Relaxed surfaces of ON3Ti4 (Pm-3m)

Miller indices refer to the conventional cell with roughly a = 4.2 Å. A slab's termination, or an adsorbate's site, needn't be the most stable one. Unless it was free, the lattice is the bulk crystal's, which may come from another functional.

A (100) slab (9 N, 3 O and 12 Ti atoms), relaxed in r2SCAN with the first 8 atoms held:
24
Lattice="4.238 0 0 0 4.238 0 0 0 25.295" pbc="T T F"
Ti 0 0 11.588
N 2.119 0 11.588
N 0 2.119 11.588
Ti 2.119 2.119 11.588
O 0 0 13.707
Ti 2.119 0 13.707
Ti 0 2.119 13.707
N 2.119 2.119 13.707
N 2.119 0 7.283
N 0 2.119 7.283
Ti 0 0 7.427
Ti 2.119 2.119 7.466
O 0 0 9.464
Ti 2.119 0 9.465
Ti 0 2.119 9.465
N 2.119 2.119 9.466
N 2.119 0 15.813
N 0 2.119 15.813
Ti 2.119 2.119 15.796
Ti 0 0 15.913
Ti 2.119 0 17.805
Ti 0 2.119 17.805
O 0 0 18.047
N 2.119 2.119 18.049
